Relaxed surfaces of TmWC2 (Pnma)

Miller indices refer to the conventional cell with roughly a = 5.7 Å, b = 3.3 Å, c = 10.7 Å. A slab's termination, or an adsorbate's site, needn't be the most stable one. Unless it was free, the lattice is the bulk crystal's, which may come from another functional.

A (102) slab (24 C, 12 Tm and 12 W atoms), relaxed in RPBE:
48
Lattice="3.3557 0 0 0 15.711 0 0 0 25.9659" pbc="T T F"
Tm 2.517 0.778 7.72
C 0.839 2.477 7.736
Tm 2.517 4.392 7.958
C 0.839 14.357 7.992
C 2.517 6.937 8.302
C 2.517 11.082 8.348
W 2.517 13.204 8.427
W 2.517 9.123 8.724
W 0.839 6.712 9.465
C 0.839 4.636 9.622
W 0.839 2.497 9.797
C 0.839 8.942 9.931
C 2.517 1.253 10.022
Tm 0.839 11.315 10.312
C 2.517 13.227 10.348
Tm 0.839 15.072 10.508
Tm 2.517 4.823 11.534
C 0.839 6.638 11.634
Tm 2.517 8.591 11.792
C 0.839 2.925 12.036
C 2.517 10.979 12.189
W 2.517 1.668 12.315
C 2.517 15.259 12.356
W 2.517 13.229 12.5
W 0.839 10.787 13.466
C 0.839 8.758 13.61
W 0.839 6.638 13.651
C 0.839 13.038 13.777
C 2.517 5.381 13.93
Tm 0.839 15.426 14.174
C 2.517 1.668 14.332
Tm 0.839 3.483 14.432
Tm 2.517 8.945 15.458
C 0.839 10.789 15.618
Tm 2.517 12.702 15.654
C 0.839 7.052 15.944
C 2.517 15.075 16.035
W 2.517 5.809 16.169
C 2.517 3.67 16.344
W 2.517 1.594 16.501
W 0.839 14.894 17.242
W 0.839 10.813 17.538
C 0.839 12.935 17.618
C 0.839 1.369 17.663
Tm 0.839 3.914 18.008
C 2.517 9.66 17.974
C 2.517 5.829 18.229
Tm 0.839 7.528 18.246

A (102) slab with H added as an adsorbate (48 C, 1 H, 24 Tm and 24 W atoms), relaxed in RPBE with the first 48 atoms held:
97
Lattice="6.7115 0 0 0 15.711 0 0 0 25.9659" pbc="T T F"
Tm 2.517 0.778 6.47
Tm 5.873 0.778 6.47
C 0.839 2.477 6.486
C 4.195 2.477 6.486
Tm 2.517 4.392 6.708
Tm 5.873 4.392 6.708
C 0.839 14.357 6.742
C 4.195 14.357 6.742
C 2.517 6.937 7.052
C 5.873 6.937 7.052
C 2.517 11.082 7.098
C 5.873 11.082 7.098
W 2.517 13.204 7.177
W 5.873 13.204 7.177
W 2.517 9.123 7.474
W 5.873 9.123 7.474
W 0.839 6.712 8.215
W 4.195 6.712 8.215
C 0.839 4.636 8.372
C 4.195 4.636 8.372
W 0.839 2.497 8.547
W 4.195 2.497 8.547
C 0.839 8.942 8.681
C 4.195 8.942 8.681
C 2.517 1.253 8.772
C 5.873 1.253 8.772
Tm 0.839 11.315 9.062
Tm 4.195 11.315 9.062
C 2.517 13.227 9.098
C 5.873 13.227 9.098
Tm 0.839 15.072 9.258
Tm 4.195 15.072 9.258
Tm 2.517 4.823 10.284
Tm 5.873 4.823 10.284
C 0.839 6.638 10.384
C 4.195 6.638 10.384
Tm 2.517 8.591 10.542
Tm 5.873 8.591 10.542
C 0.839 2.925 10.786
C 4.195 2.925 10.786
C 2.517 10.979 10.939
C 5.873 10.979 10.939
W 2.517 1.668 11.065
W 5.873 1.668 11.065
C 2.517 15.259 11.106
C 5.873 15.259 11.106
W 2.517 13.229 11.25
W 5.873 13.229 11.25
W 0.839 10.789 12.221
W 4.195 10.79 12.213
W 0.839 6.639 12.4
W 4.195 6.638 12.402
C 0.839 8.761 12.361
C 4.195 8.763 12.364
C 0.839 13.035 12.535
C 4.195 13.034 12.539
C 2.517 5.378 12.68
C 5.873 5.378 12.68
Tm 0.839 15.429 12.928
Tm 4.195 15.426 12.924
C 2.514 1.666 13.081
C 5.875 1.666 13.081
Tm 0.839 3.491 13.173
Tm 4.195 3.482 13.174
Tm 2.514 8.938 14.205
Tm 5.875 8.938 14.204
C 0.839 10.793 14.376
C 4.195 10.798 14.37
Tm 2.515 12.703 14.423
Tm 5.875 12.703 14.423
C 0.839 7.052 14.694
C 4.195 7.051 14.693
C 2.517 15.081 14.778
C 5.873 15.081 14.778
W 2.518 5.807 14.919
W 5.871 5.807 14.919
C 2.516 3.673 15.09
C 5.874 3.673 15.09
W 2.506 1.614 15.23
W 5.883 1.614 15.23
W 0.839 14.907 15.985
W 4.195 15.027 15.963
W 0.839 10.804 16.295
W 4.195 10.773 16.273
C 0.839 1.399 16.414
C 0.839 12.948 16.366
C 4.195 1.359 16.45
C 4.194 12.905 16.481
C 2.509 9.634 16.723
C 5.881 9.634 16.723
Tm 0.839 3.913 16.757
Tm 4.195 3.905 16.754
C 2.518 5.816 16.979
C 5.871 5.816 16.979
Tm 0.839 7.522 16.993
Tm 4.195 7.517 16.996
H 4.194 12.993 17.599

A (102) slab with H added as an adsorbate (48 C, 1 H, 24 Tm and 24 W atoms), relaxed in RPBE with the first 48 atoms held:
97
Lattice="6.7115 0 0 0 15.711 0 0 0 25.9659" pbc="T T F"
Tm 2.517 0.778 6.47
Tm 5.873 0.778 6.47
C 0.839 2.477 6.486
C 4.195 2.477 6.486
Tm 2.517 4.392 6.708
Tm 5.873 4.392 6.708
C 0.839 14.357 6.742
C 4.195 14.357 6.742
C 2.517 6.937 7.052
C 5.873 6.937 7.052
C 2.517 11.082 7.098
C 5.873 11.082 7.098
W 2.517 13.204 7.177
W 5.873 13.204 7.177
W 2.517 9.123 7.474
W 5.873 9.123 7.474
W 0.839 6.712 8.215
W 4.195 6.712 8.215
C 0.839 4.636 8.372
C 4.195 4.636 8.372
W 0.839 2.497 8.547
W 4.195 2.497 8.547
C 0.839 8.942 8.681
C 4.195 8.942 8.681
C 2.517 1.253 8.772
C 5.873 1.253 8.772
Tm 0.839 11.315 9.062
Tm 4.195 11.315 9.062
C 2.517 13.227 9.098
C 5.873 13.227 9.098
Tm 0.839 15.072 9.258
Tm 4.195 15.072 9.258
Tm 2.517 4.823 10.284
Tm 5.873 4.823 10.284
C 0.839 6.638 10.384
C 4.195 6.638 10.384
Tm 2.517 8.591 10.542
Tm 5.873 8.591 10.542
C 0.839 2.925 10.786
C 4.195 2.925 10.786
C 2.517 10.979 10.939
C 5.873 10.979 10.939
W 2.517 1.668 11.065
W 5.873 1.668 11.065
C 2.517 15.259 11.106
C 5.873 15.259 11.106
W 2.517 13.229 11.25
W 5.873 13.229 11.25
W 0.839 10.788 12.218
W 4.194 10.788 12.218
W 0.834 6.641 12.407
W 4.199 6.641 12.407
C 0.839 8.761 12.362
C 4.194 8.761 12.362
C 0.839 13.04 12.525
C 4.194 13.04 12.525
C 2.517 5.379 12.692
C 5.873 5.379 12.669
Tm 0.84 15.425 12.918
Tm 4.194 15.425 12.918
C 2.517 1.674 13.087
C 5.873 1.664 13.078
Tm 0.836 3.484 13.176
Tm 4.197 3.484 13.176
Tm 2.517 8.953 14.216
Tm 5.873 8.952 14.212
C 0.835 10.797 14.368
C 4.199 10.797 14.368
Tm 2.517 12.703 14.401
Tm 5.873 12.705 14.403
C 0.843 7.064 14.693
C 4.19 7.064 14.693
C 2.517 15.077 14.774
C 5.873 15.078 14.782
W 2.517 5.801 14.865
W 5.873 5.824 14.92
C 2.517 3.674 15.103
C 5.873 3.664 15.068
W 2.517 1.594 15.248
W 5.873 1.583 15.243
W 0.843 14.901 15.982
W 4.19 14.901 15.982
W 0.84 10.829 16.289
W 4.193 10.829 16.289
C 0.835 1.365 16.409
C 4.199 1.365 16.409
C 0.846 12.942 16.366
C 4.188 12.942 16.366
Tm 0.813 3.889 16.703
Tm 4.221 3.889 16.703
C 2.517 9.672 16.716
C 5.873 9.686 16.732
C 5.873 5.856 16.964
Tm 0.838 7.562 16.977
Tm 4.195 7.562 16.977
C 2.517 5.868 17.084
H 2.517 5.105 17.934

A (102) slab with N added as an adsorbate (48 C, 1 N, 24 Tm and 24 W atoms), relaxed in RPBE with the first 48 atoms held:
97
Lattice="6.7115 0 0 0 15.711 0 0 0 25.9659" pbc="T T F"
Tm 2.517 0.778 6.47
Tm 5.873 0.778 6.47
C 0.839 2.477 6.486
C 4.195 2.477 6.486
Tm 2.517 4.392 6.708
Tm 5.873 4.392 6.708
C 0.839 14.357 6.742
C 4.195 14.357 6.742
C 2.517 6.937 7.052
C 5.873 6.937 7.052
C 2.517 11.082 7.098
C 5.873 11.082 7.098
W 2.517 13.204 7.177
W 5.873 13.204 7.177
W 2.517 9.123 7.474
W 5.873 9.123 7.474
W 0.839 6.712 8.215
W 4.195 6.712 8.215
C 0.839 4.636 8.372
C 4.195 4.636 8.372
W 0.839 2.497 8.547
W 4.195 2.497 8.547
C 0.839 8.942 8.681
C 4.195 8.942 8.681
C 2.517 1.253 8.772
C 5.873 1.253 8.772
Tm 0.839 11.315 9.062
Tm 4.195 11.315 9.062
C 2.517 13.227 9.098
C 5.873 13.227 9.098
Tm 0.839 15.072 9.258
Tm 4.195 15.072 9.258
Tm 2.517 4.823 10.284
Tm 5.873 4.823 10.284
C 0.839 6.638 10.384
C 4.195 6.638 10.384
Tm 2.517 8.591 10.542
Tm 5.873 8.591 10.542
C 0.839 2.925 10.786
C 4.195 2.925 10.786
C 2.517 10.979 10.939
C 5.873 10.979 10.939
W 2.517 1.668 11.065
W 5.873 1.668 11.065
C 2.517 15.259 11.106
C 5.873 15.259 11.106
W 2.517 13.229 11.25
W 5.873 13.229 11.25
W 0.837 10.789 12.227
W 4.196 10.789 12.227
W 0.833 6.637 12.401
W 4.201 6.637 12.401
C 0.834 8.765 12.371
C 4.2 8.765 12.371
C 0.825 13.031 12.553
C 4.209 13.031 12.553
C 2.517 5.382 12.674
C 5.873 5.371 12.677
Tm 0.843 15.43 12.928
Tm 4.191 15.43 12.928
C 5.873 1.641 13.091
C 2.517 1.664 13.086
Tm 0.835 3.488 13.164
Tm 4.198 3.488 13.164
Tm 2.517 8.918 14.2
Tm 5.873 8.957 14.223
Tm 2.517 12.68 14.329
C 0.859 10.806 14.416
C 4.175 10.806 14.416
Tm 5.873 12.687 14.403
C 0.836 7.044 14.689
C 4.198 7.044 14.689
C 2.517 15.098 14.755
W 2.517 5.799 14.893
W 5.873 5.803 14.914
C 5.873 15.019 14.908
C 2.517 3.696 15.066
C 5.873 3.68 15.073
W 2.517 1.647 15.209
W 5.873 1.622 15.224
W 0.882 15.085 15.982
W 4.151 15.085 15.982
W 0.92 10.749 16.33
W 4.113 10.749 16.33
C 0.843 1.411 16.432
C 4.19 1.411 16.432
C 1.229 12.965 16.577
C 3.805 12.965 16.577
Tm 0.842 3.912 16.747
Tm 4.192 3.912 16.747
C 2.517 9.43 16.686
N 2.517 12.493 16.746
C 5.873 9.734 16.76
C 2.517 5.798 16.979
C 5.873 5.795 16.968
Tm 0.861 7.493 16.995
Tm 4.173 7.493 16.995

A (102) slab with N added as an adsorbate (48 C, 1 N, 24 Tm and 24 W atoms), relaxed in RPBE with the first 48 atoms held:
97
Lattice="6.7115 0 0 0 15.711 0 0 0 25.9659" pbc="T T F"
Tm 2.517 0.778 6.47
Tm 5.873 0.778 6.47
C 0.839 2.477 6.486
C 4.195 2.477 6.486
Tm 2.517 4.392 6.708
Tm 5.873 4.392 6.708
C 0.839 14.357 6.742
C 4.195 14.357 6.742
C 2.517 6.937 7.052
C 5.873 6.937 7.052
C 2.517 11.082 7.098
C 5.873 11.082 7.098
W 2.517 13.204 7.177
W 5.873 13.204 7.177
W 2.517 9.123 7.474
W 5.873 9.123 7.474
W 0.839 6.712 8.215
W 4.195 6.712 8.215
C 0.839 4.636 8.372
C 4.195 4.636 8.372
W 0.839 2.497 8.547
W 4.195 2.497 8.547
C 0.839 8.942 8.681
C 4.195 8.942 8.681
C 2.517 1.253 8.772
C 5.873 1.253 8.772
Tm 0.839 11.315 9.062
Tm 4.195 11.315 9.062
C 2.517 13.227 9.098
C 5.873 13.227 9.098
Tm 0.839 15.072 9.258
Tm 4.195 15.072 9.258
Tm 2.517 4.823 10.284
Tm 5.873 4.823 10.284
C 0.839 6.638 10.384
C 4.195 6.638 10.384
Tm 2.517 8.591 10.542
Tm 5.873 8.591 10.542
C 0.839 2.925 10.786
C 4.195 2.925 10.786
C 2.517 10.979 10.939
C 5.873 10.979 10.939
W 2.517 1.668 11.065
W 5.873 1.668 11.065
C 2.517 15.259 11.106
C 5.873 15.259 11.106
W 2.517 13.229 11.25
W 5.873 13.229 11.25
W 0.839 10.788 12.215
W 4.195 10.788 12.216
W 0.839 6.637 12.4
W 4.195 6.638 12.402
C 0.839 8.759 12.353
C 4.195 8.758 12.355
C 0.839 13.041 12.545
C 4.195 13.041 12.526
C 2.516 5.381 12.675
C 5.873 5.381 12.675
Tm 0.839 15.441 12.95
Tm 4.195 15.429 12.912
C 2.503 1.669 13.083
C 5.886 1.669 13.083
Tm 0.839 3.484 13.184
Tm 4.195 3.473 13.187
Tm 2.517 8.94 14.202
Tm 5.872 8.94 14.202
C 0.839 10.767 14.365
C 4.195 10.793 14.365
Tm 2.519 12.681 14.401
Tm 5.87 12.681 14.401
C 0.839 7.048 14.688
C 4.195 7.064 14.685
C 2.544 15.086 14.816
C 5.846 15.086 14.815
W 2.524 5.81 14.91
W 5.866 5.81 14.91
C 2.504 3.674 15.086
C 5.885 3.674 15.086
W 2.509 1.61 15.246
W 5.879 1.609 15.245
W 0.839 14.809 16.037
W 4.195 14.865 16.002
W 0.839 10.787 16.282
W 4.195 10.802 16.289
C 4.195 1.392 16.367
C 0.839 12.889 16.359
C 4.195 12.906 16.372
C 0.839 1.444 16.635
C 2.518 9.643 16.717
C 5.871 9.643 16.717
Tm 4.195 3.919 16.754
Tm 0.839 3.99 16.762
C 2.515 5.836 16.981
C 5.874 5.834 16.981
Tm 0.839 7.526 16.996
Tm 4.195 7.536 16.984
N 0.839 0.411 17.506

A (102) slab with N added as an adsorbate (48 C, 1 N, 24 Tm and 24 W atoms), relaxed in RPBE with the first 48 atoms held:
97
Lattice="6.7115 0 0 0 15.711 0 0 0 25.9659" pbc="T T F"
Tm 2.517 0.778 6.47
Tm 5.873 0.778 6.47
C 0.839 2.477 6.486
C 4.195 2.477 6.486
Tm 2.517 4.392 6.708
Tm 5.873 4.392 6.708
C 0.839 14.357 6.742
C 4.195 14.357 6.742
C 2.517 6.937 7.052
C 5.873 6.937 7.052
C 2.517 11.082 7.098
C 5.873 11.082 7.098
W 2.517 13.204 7.177
W 5.873 13.204 7.177
W 2.517 9.123 7.474
W 5.873 9.123 7.474
W 0.839 6.712 8.215
W 4.195 6.712 8.215
C 0.839 4.636 8.372
C 4.195 4.636 8.372
W 0.839 2.497 8.547
W 4.195 2.497 8.547
C 0.839 8.942 8.681
C 4.195 8.942 8.681
C 2.517 1.253 8.772
C 5.873 1.253 8.772
Tm 0.839 11.315 9.062
Tm 4.195 11.315 9.062
C 2.517 13.227 9.098
C 5.873 13.227 9.098
Tm 0.839 15.072 9.258
Tm 4.195 15.072 9.258
Tm 2.517 4.823 10.284
Tm 5.873 4.823 10.284
C 0.839 6.638 10.384
C 4.195 6.638 10.384
Tm 2.517 8.591 10.542
Tm 5.873 8.591 10.542
C 0.839 2.925 10.786
C 4.195 2.925 10.786
C 2.517 10.979 10.939
C 5.873 10.979 10.939
W 2.517 1.668 11.065
W 5.873 1.668 11.065
C 2.517 15.259 11.106
C 5.873 15.259 11.106
W 2.517 13.229 11.25
W 5.873 13.229 11.25
W 0.833 10.791 12.225
W 4.201 10.791 12.225
W 0.839 6.644 12.401
W 4.195 6.644 12.401
C 0.841 8.758 12.37
C 4.193 8.758 12.37
C 0.839 13.042 12.528
C 4.195 13.042 12.528
C 2.517 5.383 12.679
C 5.873 5.382 12.683
Tm 0.839 15.432 12.914
Tm 4.195 15.432 12.914
C 2.517 1.667 13.073
C 5.873 1.674 13.076
Tm 0.839 3.488 13.174
Tm 4.195 3.488 13.174
Tm 2.517 8.945 14.194
Tm 5.873 8.932 14.23
C 0.853 10.794 14.377
C 4.181 10.794 14.377
Tm 2.517 12.711 14.415
Tm 5.873 12.729 14.394
C 0.843 7.048 14.727
C 4.191 7.048 14.727
C 2.517 15.089 14.78
C 5.873 15.1 14.753
W 2.517 5.808 14.925
W 5.873 5.801 14.913
C 2.517 3.652 15.079
C 5.873 3.669 15.082
W 2.517 1.607 15.24
W 5.873 1.602 15.238
W 0.829 14.921 15.973
W 4.205 14.921 15.973
W 0.746 10.875 16.285
W 4.288 10.875 16.285
C 0.839 1.377 16.411
C 4.195 1.377 16.411
C 0.825 12.977 16.376
C 4.208 12.977 16.376
C 5.873 9.655 16.717
Tm 0.833 3.888 16.764
Tm 4.2 3.888 16.764
C 2.517 9.779 16.919
C 2.517 5.735 16.95
C 5.873 5.745 17.008
Tm 0.836 7.461 17.078
Tm 4.197 7.461 17.078
N 2.517 8.867 17.86

A (102) slab with N added as an adsorbate (48 C, 1 N, 24 Tm and 24 W atoms), relaxed in RPBE with the first 48 atoms held:
97
Lattice="6.7115 0 0 0 15.711 0 0 0 25.9659" pbc="T T F"
Tm 2.517 0.778 6.47
Tm 5.873 0.778 6.47
C 0.839 2.477 6.486
C 4.195 2.477 6.486
Tm 2.517 4.392 6.708
Tm 5.873 4.392 6.708
C 0.839 14.357 6.742
C 4.195 14.357 6.742
C 2.517 6.937 7.052
C 5.873 6.937 7.052
C 2.517 11.082 7.098
C 5.873 11.082 7.098
W 2.517 13.204 7.177
W 5.873 13.204 7.177
W 2.517 9.123 7.474
W 5.873 9.123 7.474
W 0.839 6.712 8.215
W 4.195 6.712 8.215
C 0.839 4.636 8.372
C 4.195 4.636 8.372
W 0.839 2.497 8.547
W 4.195 2.497 8.547
C 0.839 8.942 8.681
C 4.195 8.942 8.681
C 2.517 1.253 8.772
C 5.873 1.253 8.772
Tm 0.839 11.315 9.062
Tm 4.195 11.315 9.062
C 2.517 13.227 9.098
C 5.873 13.227 9.098
Tm 0.839 15.072 9.258
Tm 4.195 15.072 9.258
Tm 2.517 4.823 10.284
Tm 5.873 4.823 10.284
C 0.839 6.638 10.384
C 4.195 6.638 10.384
Tm 2.517 8.591 10.542
Tm 5.873 8.591 10.542
C 0.839 2.925 10.786
C 4.195 2.925 10.786
C 2.517 10.979 10.939
C 5.873 10.979 10.939
W 2.517 1.668 11.065
W 5.873 1.668 11.065
C 2.517 15.259 11.106
C 5.873 15.259 11.106
W 2.517 13.229 11.25
W 5.873 13.229 11.25
W 0.839 10.801 12.238
W 4.195 10.79 12.22
W 0.839 6.641 12.396
W 4.195 6.641 12.396
C 0.839 8.773 12.374
C 4.195 8.758 12.354
C 0.839 13.033 12.555
C 4.195 13.03 12.562
C 2.513 5.376 12.669
C 5.877 5.376 12.669
Tm 0.839 15.422 12.919
Tm 4.195 15.432 12.932
C 2.531 1.673 13.073
C 5.858 1.673 13.073
Tm 0.839 3.485 13.159
Tm 4.195 3.501 13.15
Tm 2.519 8.919 14.196
Tm 5.871 8.919 14.196
C 4.195 10.761 14.379
Tm 2.534 12.693 14.421
Tm 5.855 12.693 14.421
C 0.839 10.803 14.464
C 0.839 7.024 14.69
C 4.195 7.043 14.685
C 2.535 15.096 14.799
C 5.854 15.096 14.798
W 2.525 5.801 14.893
W 5.865 5.801 14.893
C 2.525 3.701 15.062
C 5.864 3.701 15.062
W 2.563 1.654 15.206
W 5.826 1.654 15.206
W 4.195 14.871 16.002
W 0.839 15.222 15.984
W 4.195 10.737 16.292
C 4.195 1.399 16.407
C 0.839 1.493 16.399
W 0.839 10.531 16.384
C 4.195 12.876 16.363
Tm 0.839 3.916 16.749
C 2.552 9.482 16.729
C 5.837 9.482 16.729
Tm 4.195 3.92 16.77
C 0.839 13.474 16.936
C 2.523 5.765 16.973
C 5.866 5.765 16.973
Tm 0.839 7.412 17.016
Tm 4.195 7.483 17.001
N 0.839 12.289 17.259
